Relaxed surfaces of LaMgGa (P-62m)

Miller indices refer to the conventional cell with roughly a = 7.6 Å, c = 4.6 Å. A slab's termination, or an adsorbate's site, needn't be the most stable one. Unless it was free, the lattice is the bulk crystal's, which may come from another functional.

A (0001) slab (6 Ga, 6 La and 6 Mg atoms), relaxed in r2SCAN with the first 9 atoms held:
18
Lattice="7.5831 0 0 -3.7916 6.5672 0 0 0 22.5852" pbc="T T F"
Ga 0 0 10.135
La 4.373 0 10.135
La 1.605 2.78 10.135
La -2.186 3.787 10.135
Mg 1.829 0 12.45
Mg -0.914 1.584 12.45
Ga 3.792 2.189 12.45
Ga 0 4.378 12.45
Mg 2.877 4.984 12.45
Mg 1.95 0 7.94
Mg -0.975 1.689 7.94
Mg 2.817 4.879 7.94
Ga 3.792 2.189 8.11
Ga 0 4.378 8.11
La 4.431 0 14.601
La 1.576 2.73 14.601
La -2.215 3.837 14.601
Ga 0 0 14.656

A (0001) slab (6 Ga, 6 La and 6 Mg atoms), relaxed in r2SCAN with the first 9 atoms held:
18
Lattice="7.5831 0 0 -3.7916 6.5672 0 0 0 22.5852" pbc="T T F"
Mg 1.95 0 6.69
Mg -0.975 1.689 6.69
Mg 2.817 4.879 6.69
Ga 3.792 2.189 6.86
Ga 0 4.378 6.86
Ga 0 0 8.885
La 4.373 0 8.885
La 1.605 2.78 8.885
La -2.186 3.787 8.885
Mg 1.827 0 11.231
Mg -0.913 1.582 11.231
Mg 2.878 4.985 11.231
Ga 3.792 2.189 11.333
Ga 0 4.378 11.333
Ga 0 0 13.439
La 4.443 0 13.416
La 1.57 2.719 13.416
La -2.222 3.848 13.416

A (0001) slab (6 Ga, 6 La and 6 Mg atoms), relaxed in r2SCAN with the first 9 atoms held:
18
Lattice="7.5831 0 0 -3.7916 6.5672 0 0 0 22.5852" pbc="T T F"
Ga 0 0 6.679
La 4.431 0 6.734
La 1.576 2.73 6.734
La -2.215 3.837 6.734
Mg 1.829 0 8.885
Mg -0.914 1.584 8.885
Ga 3.792 2.189 8.885
Ga 0 4.378 8.885
Mg 2.877 4.984 8.885
Ga 0 0 11.227
La 4.4 0 11.275
La 1.592 2.757 11.275
La -2.2 3.81 11.275
Ga 3.792 2.189 13.285
Ga 0 4.378 13.285
Mg 1.942 0 13.465
Mg -0.971 1.682 13.465
Mg 2.821 4.885 13.465

A (0001) slab with N added as an adsorbate (6 Ga, 6 La, 6 Mg and 1 N atoms), relaxed in r2SCAN with the first 9 atoms held:
19
Lattice="7.5831 0 0 -3.7916 6.5672 0 0 0 22.5852" pbc="T T F"
Mg 1.95 0 6.69
Mg -0.975 1.689 6.69
Mg 2.817 4.879 6.69
Ga 3.792 2.189 6.86
Ga 0 4.378 6.86
Ga 0 0 8.885
La 4.373 0 8.885
La 1.605 2.78 8.885
La -2.186 3.787 8.885
Mg -0.884 1.608 11.19
Ga 3.792 2.189 11.236
Mg 2.842 4.996 11.19
Mg -1.956 6.53 11.19
Ga 0.001 4.378 11.284
Ga 0.001 0 13.348
La 4.513 0.038 13.43
N 3.793 2.189 13.404
La 1.57 2.64 13.43
La 5.295 3.889 13.43

A (0001) slab with N added as an adsorbate (6 Ga, 6 La, 6 Mg and 1 N atoms), relaxed in r2SCAN with the first 9 atoms held:
19
Lattice="7.5831 0 0 -3.7916 6.5672 0 0 0 22.5852" pbc="T T F"
Mg 1.95 0 6.69
Mg -0.975 1.689 6.69
Mg 2.817 4.879 6.69
Ga 3.792 2.189 6.86
Ga 0 4.378 6.86
Ga 0 0 8.885
La 4.373 0 8.885
La 1.605 2.78 8.885
La -2.186 3.787 8.885
Mg 2.877 4.948 11.207
Mg -1.932 6.549 11.207
Mg -0.91 1.577 11.26
Ga 3.73 2.2 11.292
Ga 0.021 4.437 11.292
La 4.602 0.166 13.435
La 1.347 2.665 13.435
La -2.119 3.671 13.408
N -0.916 1.586 13.494
Ga -3.691 6.392 13.472
